Relaxed structures from a DFT study of Al on N's site in a stack of orthorhombic Hf0.5Zr0.5O2 between TiN(111) electrodes with 5.6 more O per nm²

They can include metastable forms and reference structures, such as a clean host or a free molecule. Learned potentials proposed many of the starting structures, and made any amorphous part.

A periodic cell (AlHf36N59O162Ti80Zr36), relaxed in r2SCAN:
374
Lattice="15.1531 0 0 0 10.5307 0 -0.4786 1.3889 25.1728" pbc="T T T"
Ti 1.734 2.497 0.024
Ti 7.718 2.505 0.009
Ti 4.694 2.573 0.01
Ti 9.209 5.074 0.027
Ti 12.315 5.209 0.022
Ti 1.715 7.767 0.04
Ti 4.669 7.838 0.006
Ti 7.76 7.785 0
Ti 10.752 7.807 0.019
Ti 9.212 10.33 0.032
Ti 3.19 10.355 0.042
Ti 3.218 5.098 0.066
N 12.273 3.441 1.013
N 1.682 0.758 1.128
N 4.707 0.775 1.113
N 7.721 0.767 1.123
N 10.737 0.754 1.098
N 13.794 0.829 1.056
N 0.206 3.424 1.077
N 6.208 3.42 1.115
N 1.664 6.014 1.105
N 7.721 6.036 1.115
N 10.773 6 1.068
N 4.709 6.058 1.127
N 13.803 6.075 1.135
N 0.138 8.695 1.056
N 6.227 8.685 1.093
N 12.295 8.709 1.076
N 3.205 3.37 1.167
N 9.21 3.362 1.16
N 9.243 8.628 1.154
N 3.191 8.653 1.166
Ti 0.141 1.646 2.288
Ti 3.182 1.648 2.313
Ti 9.247 1.641 2.298
Ti 6.216 1.663 2.301
Ti 12.297 1.68 2.25
Ti 1.693 4.283 2.292
Ti 4.705 4.267 2.327
Ti 7.714 4.259 2.306
Ti 10.743 4.26 2.278
Ti 13.816 4.301 2.251
Ti 0.154 6.948 2.314
Ti 3.209 6.935 2.318
Ti 6.217 6.935 2.304
Ti 9.253 6.913 2.291
Ti 12.292 6.941 2.287
Ti 1.681 9.534 2.307
Ti 4.709 9.521 2.323
Ti 7.729 9.537 2.307
Ti 10.751 9.549 2.281
Ti 13.792 9.587 2.263
N 1.666 2.538 3.542
N 10.772 2.53 3.529
N 13.797 2.545 3.513
N 9.25 5.146 3.541
N 0.142 5.165 3.521
N 12.282 5.173 3.511
N 10.773 7.797 3.537
N 13.797 7.816 3.527
N 0.157 10.441 3.533
N 3.191 10.442 3.549
N 9.24 10.416 3.547
N 12.285 10.454 3.509
N 4.708 2.52 3.565
N 7.732 2.508 3.565
N 6.226 5.142 3.557
N 3.187 5.174 3.554
N 1.671 7.79 3.554
N 4.701 7.782 3.577
N 7.737 7.78 3.56
N 6.217 10.411 3.554
Ti 1.599 6 4.692
Ti 4.757 5.993 4.731
Ti 3.193 8.75 4.696
Ti 7.723 0.734 4.817
Ti 1.657 0.802 4.8
Ti 4.716 0.751 4.805
Ti 10.76 0.781 4.777
Ti 13.803 0.775 4.774
Ti 0.161 3.425 4.781
Ti 3.176 3.406 4.8
Ti 6.232 3.384 4.814
Ti 9.248 3.411 4.791
Ti 12.298 3.437 4.756
Ti 7.73 5.999 4.806
Ti 10.768 6.041 4.781
Ti 13.787 6.039 4.782
Ti 6.223 8.645 4.812
Ti 0.114 8.711 4.763
Ti 9.253 8.676 4.778
Ti 12.3 8.703 4.761
N 3.179 1.685 5.949
N 10.773 4.316 5.926
N 12.281 6.953 5.95
N 10.761 9.587 5.916
N 6.214 1.593 6.042
N 9.257 1.636 5.976
N 0.163 1.672 5.99
N 12.29 1.694 5.956
N 7.745 4.233 6.019
N 1.679 4.342 5.968
N 4.697 4.274 5.974
N 13.779 4.315 5.959
N 6.234 6.87 5.983
N 9.267 6.895 5.974
N 0.203 6.981 6.004
N 1.657 9.484 6.033
N 4.666 9.519 5.958
N 7.744 9.507 6.013
N 13.778 9.59 5.969
Al 1.872 7.748 6.889
Ti 10.773 2.599 7.035
Ti 0.142 5.179 7.044
Ti 12.226 5.198 7.035
Ti 10.791 7.879 7.035
Ti 13.773 7.851 7.049
Ti 3.173 10.489 7.028
Ti 12.217 10.458 7.027
Ti 4.667 2.542 7.073
Ti 7.744 2.462 7.097
Ti 1.708 2.602 7.059
Ti 13.809 2.595 7.058
Ti 6.215 5.113 7.073
Ti 9.279 5.143 7.086
Ti 3.224 5.265 7.073
Ti 7.756 7.732 7.08
Ti 4.788 7.803 7.118
Ti 6.181 10.287 7.11
Ti 0.151 10.444 7.071
Ti 9.276 10.423 7.083
O 1.59 6.463 8.198
O 3.113 8.687 8.23
O 10.759 0.86 8.268
O 3.211 3.444 8.285
O 12.31 3.487 8.329
O 10.751 6.143 8.272
O 12.276 8.759 8.31
O 1.667 0.815 8.382
O 4.695 5.951 8.382
O 4.562 0.587 8.53
O 7.57 0.612 8.501
O 13.962 0.822 8.524
O 6.351 3.232 8.518
O 9.376 3.262 8.527
O 0.004 3.442 8.539
O 7.577 5.875 8.504
O 13.975 6.062 8.524
O 6.4 8.523 8.511
O 9.361 8.518 8.509
O -0.161 8.766 8.588
Ti 3.173 7.1 9.569
Hf 0.435 1.753 9.786
Hf 13.446 4.423 9.787
Hf 5.954 6.812 9.82
Hf 0.347 7.105 9.8
Hf 13.428 9.691 9.786
Hf 5.878 1.539 9.884
Hf 8.042 4.179 9.871
Hf 8.035 9.477 9.859
Hf 10.602 1.957 9.998
Hf 10.574 7.198 10.016
Hf 3.249 9.956 9.986
Hf 3.28 4.38 10.072
O 12.063 5.793 10.61
O 1.841 8.427 10.618
O 12.059 11.099 10.635
O 1.799 3.098 10.711
O 9.24 5.753 10.716
O 1.866 5.861 10.724
O 4.543 8.408 10.688
O 12.002 8.529 10.828
O 9.299 11.065 10.752
O 1.858 0.622 10.924
O 7.273 2.541 10.883
O 4.678 3.054 10.86
O 12.003 3.263 10.857
O 6.658 5.178 10.915
O 6.675 10.467 10.928
O 4.357 5.946 11.043
O 7.216 7.862 10.958
O 14.49 3.196 11.133
O 14.535 11.077 11.143
O 4.413 0.65 11.238
O 14.517 5.84 11.192
O 14.485 8.469 11.187
O 9.438 8.639 11.191
O 9.481 3.311 11.264
Zr 10.844 4.703 12.092
Zr 10.84 10.019 12.067
Zr 13.03 1.923 12.151
Zr 3.066 2.082 12.154
Zr 0.872 4.571 12.159
Zr 13.01 7.205 12.176
Zr 3.037 7.342 12.18
Zr 0.871 9.796 12.2
O 10.654 6.818 12.269
Zr 8.436 1.686 12.412
Zr 5.456 4.365 12.416
Zr 8.445 7.024 12.418
Zr 5.4 9.576 12.409
O 6.844 3.134 13.418
O 11.806 3.209 13.408
O 12.374 5.647 13.391
O 2.07 5.844 13.438
O 7.055 5.776 13.419
O 6.875 8.398 13.437
O 11.877 8.551 13.429
O 7.019 11.025 13.446
O 12.276 10.994 13.422
O 1.627 3.088 13.455
O 1.621 8.37 13.523
O 2.084 11.119 13.481
O 4.291 2.702 13.741
O 9.593 10.542 13.674
O 9.635 5.215 13.764
O 4.326 7.99 13.761
O 14.175 2.449 13.888
O -0.221 5.072 13.934
O 14.174 7.709 13.897
O 14.886 10.371 13.89
O 4.647 5.309 14.04
O 9.188 2.579 14.085
O 9.187 7.875 14.125
O 4.653 10.55 14.063
Hf 10.888 1.611 14.617
Hf 10.913 6.878 14.575
Hf 0.693 1.578 14.721
Hf 5.81 1.634 14.721
Hf 13.239 4.193 14.674
Hf 2.999 4.252 14.668
Hf 8.076 4.256 14.713
Hf 0.691 6.841 14.727
Hf 5.832 6.913 14.725
Hf 3.008 9.52 14.695
Hf 8.071 9.545 14.72
Hf 13.227 9.502 14.697
O 11.835 2.97 15.908
O 12.175 5.614 15.86
O 11.824 8.24 15.905
O 12.169 10.871 15.927
O 1.73 2.962 15.973
O 6.763 3.015 15.984
O 2.075 5.601 15.978
O 7.116 5.642 15.965
O 1.73 8.222 16.013
O 6.776 8.288 15.995
O 2.061 10.866 16.008
O 7.112 10.92 15.979
O 9.816 6.363 16.342
O 9.8 1.083 16.375
O 4.098 3.729 16.405
O 4.102 8.996 16.436
O 14.229 8.962 16.443
O 14.829 1.039 16.458
O 4.761 1.135 16.497
O 14.212 3.69 16.459
O 9.123 3.753 16.464
O -0.31 6.312 16.465
O 4.77 6.404 16.486
O 9.12 9.043 16.486
Zr 13.177 1.938 17.22
Zr 8.174 1.969 17.236
Zr 10.813 4.604 17.16
Zr 8.206 7.225 17.242
Zr 13.183 7.225 17.188
Zr 10.796 9.86 17.223
Zr 3.098 1.966 17.287
Zr 0.71 4.576 17.272
Zr 5.732 4.606 17.266
Zr 3.11 7.23 17.288
Zr 0.71 9.842 17.306
Zr 5.741 9.869 17.268
O 12.178 5.866 18.419
O 11.811 3.233 18.463
O 7.121 5.917 18.52
O 11.836 8.496 18.466
O 12.169 11.139 18.527
O 7.129 11.171 18.529
O 1.745 3.276 18.582
O 6.795 3.286 18.568
O 2.065 5.9 18.571
O 1.761 8.544 18.606
O 6.781 8.545 18.583
O 2.059 11.181 18.593
O 14.24 2.544 18.934
O 9.767 5.21 18.871
O 14.239 7.851 18.928
O 4.14 2.603 19.018
O 9.182 2.559 18.971
O -0.33 5.203 18.983
O 4.699 5.221 18.987
O 9.197 7.84 18.961
O 4.148 7.864 19.021
O -0.324 10.461 19.035
O 4.709 10.489 18.995
O 9.781 10.46 18.968
Hf 13.144 4.278 19.701
Hf 10.879 6.912 19.722
Hf 0.685 1.682 19.824
Hf 5.803 1.681 19.772
Hf 10.828 1.674 19.768
Hf 3.078 4.308 19.844
Hf 8.194 4.313 19.785
Hf 0.678 6.936 19.782
Hf 5.807 6.942 19.777
Hf 13.152 9.531 19.762
Hf 3.119 9.565 19.849
Hf 8.159 9.553 19.801
O 12.156 5.607 20.931
O 11.827 2.984 21.037
O 11.801 8.261 21.021
O 7.09 5.588 21.068
O 7.096 10.865 21.076
O 12.19 10.936 21.132
O 1.691 2.987 21.175
O 6.754 2.994 21.174
O 2.061 5.63 21.167
O 6.788 8.225 21.197
O 1.674 8.257 21.193
O 2.109 10.879 21.177
O 14.199 3.634 21.342
O 9.691 6.252 21.287
O 9.215 3.626 21.43
O -0.358 6.344 21.417
O 4.718 6.29 21.411
O 14.151 8.966 21.421
O 9.721 11.528 21.398
O 4.738 11.564 21.421
O 4.113 3.649 21.541
O 9.196 8.89 21.47
O -0.317 11.55 21.522
O 4.124 8.885 21.552
Zr 8.184 1.934 22.235
Zr 10.81 9.817 22.218
Zr 3.14 1.928 22.265
Zr 13.261 2.057 22.337
Zr 10.834 4.675 22.29
Zr 3.125 7.118 22.309
Zr 8.205 7.103 22.276
Zr 0.588 9.802 22.266
Zr 0.453 4.692 22.362
Zr 5.685 4.682 22.386
Zr 5.684 9.927 22.397
Zr 13.251 7.254 22.524
O 11.681 6.271 23.312
O 14.042 5.456 23.611
O 11.844 3.182 23.73
O 7.021 5.822 23.739
O 11.869 8.799 23.695
O -0.283 3.003 23.825
O 9.555 5.279 23.791
O -0.248 8.384 23.811
O 7.177 10.998 23.771
O 5.728 3.178 23.896
O 1.443 5.683 23.912
O 4.223 5.691 23.852
O 5.727 8.464 23.919
O 1.23 10.894 23.929
O 4.225 10.941 23.855
O 13.332 11.161 23.88
O 8.665 2.831 23.992
O 2.737 2.959 23.986
O 8.731 8.173 23.975
O 2.723 8.255 23.977
O 10.229 10.883 23.957
Ti 13.396 3.98 25.08
Ti -0.372 6.607 25.097
Ti 13.312 9.156 25.101
Ti -0.289 11.87 25.148
Ti 10.193 3.886 25.168
Ti 5.703 6.564 25.168
Ti 5.723 11.835 25.159
Ti 11.788 11.854 25.153

A periodic cell (AlHf36N59O162Ti80Zr36), relaxed in r2SCAN:
374
Lattice="15.1531 0 0 0 10.5307 0 -0.4786 1.3889 25.1728" pbc="T T T"
Ti 1.746 2.497 0.026
Ti 7.726 2.521 0.008
Ti 4.706 2.565 0.013
Ti 9.211 5.079 0.026
Ti 12.324 5.22 0.026
Ti 1.714 7.776 0.044
Ti 4.687 7.825 0.013
Ti 10.754 7.814 0.021
Ti 9.222 10.336 0.03
Ti 3.24 5.112 0.067
Ti 3.191 10.378 0.051
N 12.282 3.449 1.011
N 1.695 0.763 1.135
N 4.715 0.786 1.114
N 7.727 0.776 1.12
N 10.742 0.763 1.098
N 13.803 0.83 1.061
N 0.207 3.43 1.071
N 6.22 3.432 1.115
N 1.677 6.023 1.105
N 7.731 6.042 1.113
N 10.777 6.011 1.065
N 4.718 6.069 1.135
N 13.811 6.081 1.125
N 0.155 8.701 1.065
N 6.231 8.693 1.097
N 12.295 8.722 1.073
N 3.211 3.388 1.165
N 9.225 3.371 1.161
N 9.253 8.636 1.155
N 3.208 8.668 1.153
Ti 12.304 1.688 2.246
Ti 0.155 1.665 2.278
Ti 3.19 1.654 2.313
Ti 6.221 1.675 2.302
Ti 9.256 1.651 2.296
Ti 1.674 4.291 2.292
Ti 4.727 4.285 2.325
Ti 7.726 4.269 2.313
Ti 10.753 4.268 2.279
Ti 13.83 4.304 2.264
Ti 0.153 6.943 2.312
Ti 3.214 6.95 2.313
Ti 6.225 6.937 2.295
Ti 9.258 6.925 2.291
Ti 12.305 6.958 2.283
Ti 1.685 9.549 2.304
Ti 7.744 9.543 2.305
Ti 4.723 9.55 2.308
Ti 10.761 9.558 2.284
Ti 13.806 9.573 2.281
N 1.675 2.55 3.544
N 10.781 2.538 3.531
N 13.809 2.556 3.514
N 0.165 5.192 3.536
N 3.21 5.169 3.549
N 9.259 5.155 3.543
N 12.291 5.179 3.514
N 10.783 7.806 3.535
N 13.813 7.822 3.525
N 3.201 10.448 3.546
N 6.234 10.428 3.55
N 9.254 10.425 3.547
N 0.162 10.452 3.537
N 12.295 10.458 3.511
N 4.715 2.531 3.568
N 7.739 2.519 3.564
N 6.238 5.154 3.551
N 1.662 7.799 3.556
N 4.727 7.799 3.56
N 7.749 7.787 3.559
Ti 1.746 6.006 4.679
Ti 13.749 6.043 4.707
Ti 3.234 8.717 4.732
Ti 1.658 0.805 4.798
Ti 4.735 0.758 4.799
Ti 7.748 0.757 4.809
Ti 10.774 0.787 4.775
Ti 13.803 0.79 4.76
Ti 0.181 3.444 4.789
Ti 3.185 3.412 4.798
Ti 6.239 3.398 4.818
Ti 9.251 3.41 4.795
Ti 12.31 3.44 4.765
Ti 4.745 6.028 4.796
Ti 7.742 6.014 4.796
Ti 10.777 6.048 4.777
Ti 6.24 8.674 4.805
Ti 9.261 8.677 4.783
Ti 12.325 8.692 4.765
Ti 0.151 8.758 4.751
N 12.293 1.698 5.949
N 10.795 4.332 5.947
N 12.294 6.958 5.927
N 4.701 9.569 5.942
N 10.78 9.594 5.93
N 6.224 1.611 6.036
N 9.27 1.646 5.965
N 0.169 1.664 5.987
N 3.176 1.699 5.975
N 7.763 4.242 6.016
N 4.701 4.292 5.976
N 13.801 4.314 5.956
N 1.687 4.368 5.954
N 6.253 6.87 5.984
N 9.284 6.909 5.974
N 3.186 6.975 5.984
N 1.701 9.523 6.003
N 7.767 9.517 6.013
N 13.794 9.585 5.959
Al 1.755 7.827 6.946
Ti 10.775 2.594 7.03
Ti 12.289 5.239 7.038
Ti 4.782 7.845 7.026
Ti 10.827 7.871 7.03
Ti 3.19 10.478 7.011
Ti 12.263 10.461 7.031
Ti 7.76 2.462 7.1
Ti 1.67 2.647 7.071
Ti 4.683 2.578 7.072
Ti 13.816 2.561 7.061
Ti 0.139 5.115 7.11
Ti 6.242 5.092 7.078
Ti 3.203 5.194 7.079
Ti 9.292 5.164 7.081
Ti 7.754 7.729 7.079
Ti 13.781 7.827 7.089
Ti 6.222 10.323 7.099
Ti 0.15 10.434 7.071
Ti 9.284 10.454 7.079
O 1.534 6.465 8.175
O 3.068 8.662 8.206
O 10.774 0.865 8.268
O 3.228 3.42 8.318
O 12.318 3.493 8.312
O 4.708 6.07 8.318
O 10.766 6.148 8.272
O 12.281 8.755 8.304
O 1.665 0.819 8.378
O 4.571 0.562 8.532
O 7.584 0.622 8.508
O 13.942 0.812 8.521
O 6.345 3.243 8.518
O 9.379 3.26 8.53
O 0.002 3.426 8.54
O 7.574 5.883 8.519
O 13.929 6.07 8.52
O 6.407 8.532 8.507
O 9.363 8.513 8.51
O -0.152 8.782 8.631
Ti 3.137 7.057 9.561
Hf 0.421 1.729 9.783
Hf 13.426 4.417 9.785
Hf 5.954 6.79 9.829
Hf 0.324 7.094 9.815
Hf 8.024 9.471 9.849
Hf 13.415 9.682 9.792
Hf 5.864 1.531 9.886
Hf 8.041 4.168 9.869
Hf 10.59 1.945 10
Hf 10.559 7.191 10.015
Hf 3.235 9.936 9.971
Hf 3.241 4.342 10.106
O 12.043 5.781 10.617
O 1.829 8.401 10.622
O 12.048 11.091 10.643
O 1.764 3.066 10.732
O 9.227 5.746 10.72
O 1.837 5.84 10.732
O 4.526 8.377 10.66
O 11.985 8.518 10.825
O 9.291 11.055 10.754
O 7.266 2.535 10.88
O 4.673 3.032 10.87
O 11.987 3.253 10.851
O 6.65 5.17 10.915
O 6.665 10.463 10.926
O 1.844 11.121 10.916
O 4.341 5.916 11.008
O 7.191 7.861 10.958
O 14.47 3.193 11.139
O 4.396 0.627 11.227
O 14.492 5.835 11.209
O 14.469 8.464 11.208
O 9.417 8.629 11.193
O 14.522 11.071 11.152
O 9.47 3.303 11.268
Zr 10.831 4.695 12.095
Zr 10.828 10.009 12.071
Zr 13.017 1.916 12.151
Zr 3.055 2.056 12.161
Zr 0.839 4.554 12.168
Zr 12.994 7.195 12.178
Zr 3.028 7.323 12.17
Zr 0.854 9.78 12.201
O 10.64 6.813 12.274
Zr 8.426 1.675 12.412
Zr 5.449 4.346 12.417
Zr 8.436 7.019 12.422
Zr 5.39 9.557 12.398
O 6.833 3.121 13.418
O 11.794 3.201 13.407
O 12.36 5.638 13.397
O 2.056 5.831 13.437
O 7.044 5.764 13.416
O 6.867 8.387 13.437
O 11.864 8.544 13.432
O 7.012 11.013 13.446
O 12.266 10.985 13.424
O 1.617 3.075 13.461
O 1.615 8.355 13.516
O 2.072 11.105 13.476
O 4.28 2.688 13.742
O 9.584 10.531 13.678
O 9.623 5.208 13.768
O 4.317 7.976 13.755
O 14.164 2.441 13.891
O -0.233 5.061 13.945
O 14.16 7.698 13.906
O 14.877 10.359 13.893
O 4.636 5.298 14.031
O 4.644 10.537 14.049
O 9.176 2.569 14.086
O 9.175 7.864 14.131
Hf 10.878 1.602 14.617
Hf 10.903 6.87 14.58
Hf 0.682 1.568 14.722
Hf 5.801 1.621 14.719
Hf 2.987 4.243 14.666
Hf 8.066 4.246 14.713
Hf 13.224 4.184 14.678
Hf 0.682 6.833 14.728
Hf 5.823 6.902 14.722
Hf 3.001 9.507 14.689
Hf 8.06 9.536 14.721
Hf 13.216 9.493 14.7
O 11.825 2.961 15.91
O 12.166 5.606 15.865
O 11.815 8.233 15.909
O 12.16 10.864 15.931
O 1.72 2.954 15.975
O 6.754 3.004 15.983
O 2.066 5.592 15.976
O 7.106 5.632 15.963
O 1.722 8.214 16.01
O 6.766 8.278 15.995
O 2.053 10.856 16.003
O 7.101 10.91 15.979
O 9.807 6.357 16.346
O 9.791 1.077 16.376
O 4.09 3.722 16.402
O 4.095 8.987 16.429
O 14.22 8.958 16.447
O 14.821 1.034 16.46
O 4.749 1.124 16.491
O 9.114 3.747 16.464
O 14.201 3.684 16.463
O 14.837 6.307 16.469
O 4.76 6.394 16.481
O 9.111 9.038 16.488
Zr 13.168 1.933 17.223
Zr 8.166 1.963 17.237
Zr 10.803 4.598 17.165
Zr 8.197 7.219 17.243
Zr 13.177 7.219 17.191
Zr 10.787 9.854 17.226
Zr 3.091 1.96 17.285
Zr 0.702 4.569 17.272
Zr 5.723 4.599 17.265
Zr 3.103 7.223 17.285
Zr 0.703 9.836 17.306
Zr 5.731 9.86 17.268
O 12.17 5.862 18.421
O 11.805 3.229 18.466
O 7.113 5.911 18.52
O 11.829 8.493 18.47
O 12.162 11.135 18.532
O 7.122 11.166 18.528
O 1.739 3.27 18.582
O 6.788 3.281 18.566
O 2.06 5.894 18.568
O 1.755 8.538 18.605
O 6.775 8.541 18.582
O 2.053 11.175 18.59
O 14.233 2.541 18.937
O 9.76 5.208 18.876
O 14.232 7.848 18.932
O 4.135 2.6 19.014
O 9.175 2.555 18.971
O -0.335 5.2 18.985
O 4.693 5.218 18.986
O 9.19 7.836 18.961
O 4.144 7.861 19.016
O -0.328 10.458 19.036
O 4.703 10.486 18.994
O 9.774 10.459 18.971
Hf 13.139 4.275 19.703
Hf 10.873 6.911 19.725
Hf 0.681 1.679 19.823
Hf 5.799 1.68 19.771
Hf 10.821 1.672 19.772
Hf 3.073 4.304 19.843
Hf 8.185 4.31 19.787
Hf 0.675 6.933 19.78
Hf 5.801 6.939 19.777
Hf 13.147 9.529 19.764
Hf 3.114 9.559 19.848
Hf 8.151 9.55 19.801
O 12.152 5.606 20.931
O 11.825 2.981 21.039
O 11.8 8.258 21.025
O 7.086 5.589 21.068
O 7.091 10.865 21.074
O 12.186 10.934 21.137
O 1.689 2.985 21.172
O 6.753 2.994 21.169
O 2.054 5.629 21.163
O 6.785 8.226 21.195
O 1.67 8.256 21.193
O 2.105 10.878 21.174
O 14.196 3.637 21.346
O 9.691 6.256 21.293
O 9.213 3.629 21.429
O -0.363 6.347 21.416
O 4.711 6.292 21.41
O 14.148 8.971 21.424
O 9.717 11.529 21.404
O 4.733 11.566 21.42
O 4.111 3.649 21.54
O 9.194 8.893 21.468
O -0.319 11.553 21.523
O 4.121 8.885 21.55
Zr 8.18 1.938 22.238
Zr 10.807 9.815 22.224
Zr 3.136 1.928 22.262
Zr 13.259 2.057 22.338
Zr 10.833 4.678 22.291
Zr 3.117 7.115 22.31
Zr 8.203 7.108 22.278
Zr 0.587 9.806 22.269
Zr 0.45 4.698 22.366
Zr 5.682 4.686 22.389
Zr 5.679 9.93 22.396
Zr 13.253 7.26 22.525
O 11.691 6.269 23.315
O 14.053 5.471 23.617
O 11.847 3.181 23.735
O 7.031 5.826 23.739
O 11.87 8.794 23.701
O -0.279 3.014 23.825
O 9.563 5.284 23.794
O -0.244 8.389 23.809
O 7.188 11.003 23.767
O 5.737 3.182 23.893
O 1.458 5.691 23.907
O 4.232 5.694 23.853
O 5.73 8.469 23.917
O 1.234 10.902 23.928
O 4.235 10.945 23.86
O 13.338 11.158 23.881
O 8.673 2.838 23.99
O 2.743 2.96 23.982
O 8.741 8.178 23.974
O 2.73 8.26 23.977
O 10.239 10.888 23.959
Ti 13.402 3.995 25.086
Ti -0.35 6.617 25.103
Ti 13.323 9.196 25.101
Ti -0.283 11.885 25.144
Ti 10.202 3.89 25.167
Ti 5.71 6.571 25.166
Ti 7.285 9.195 25.168
Ti 5.734 11.84 25.154
Ti 11.796 11.871 25.152
